Relaxed point defects in Mo2Nb7C8 (C2/m)

Each is one defect in a periodic cell, named by the atoms that it adds and removes. Nearby atoms may have rearranged, and its site needn't be the most stable one. Unless it was free, the lattice is the bulk crystal's, which may come from another functional.

O in place of one C atom (C23Mo6Nb21O), relaxed in r2SCAN:
51
Lattice="0 -9.3827 0 5.4674 0 -7.6725 2.7625 4.6914 7.7216" pbc="T T T"
Mo 4.682 -4.683 -6.384
C 3.684 -0.008 -5.116
Nb 5.5 -6.218 -3.834
Nb 2.747 -4.687 -3.817
Nb 5.478 -3.161 -3.841
Nb 2.824 -1.536 -3.756
Nb 5.475 0.015 -3.82
C 1.832 -6.235 -2.526
C 7.306 -6.238 -2.484
C 4.52 -4.693 -2.539
C 1.819 -3.131 -2.526
C 7.312 -3.132 -2.484
C 4.564 -1.542 -2.506
C 7.26 -0.008 -2.509
C 4.562 1.562 -2.501
Nb 0.983 -7.72 -1.303
Nb 3.709 -6.314 -1.276
Mo 6.213 -4.729 -1.297
Nb 3.697 -3.051 -1.286
Nb 0.97 -1.628 -1.307
Nb 6.445 -1.635 -1.273
Mo 3.501 0.016 -1.267
Nb 6.449 1.619 -1.24
C 2.736 -7.801 0.03
C 0.012 -6.246 0.004
C 0.016 -3.118 0.004
C 5.504 -3.127 0.029
C 2.732 -1.557 0.025
C 5.472 -6.223 0.051
Nb 4.611 1.485 1.248
Nb 1.723 -6.33 1.278
Mo 4.814 -4.568 1.262
Nb 1.795 -3.092 1.321
Nb 4.537 -1.576 1.315
Mo 2.004 0.013 1.343
Nb 7.275 -3.059 1.367
Nb 7.26 3.064 1.365
C 3.681 -3.177 2.537
C 0.931 -1.551 2.523
C 0.93 1.554 2.538
O 3.663 3.039 2.549
C 0.992 -4.698 2.564
C 6.416 -1.554 2.583
C 3.714 0.015 2.596
C 6.401 1.568 2.582
Nb 2.777 -1.52 3.84
Nb 5.484 -3.176 3.873
Nb 2.723 1.486 3.917
Nb 2.702 -4.592 4.013
C 4.534 -4.686 5.177
Mo 3.53 0.037 6.388
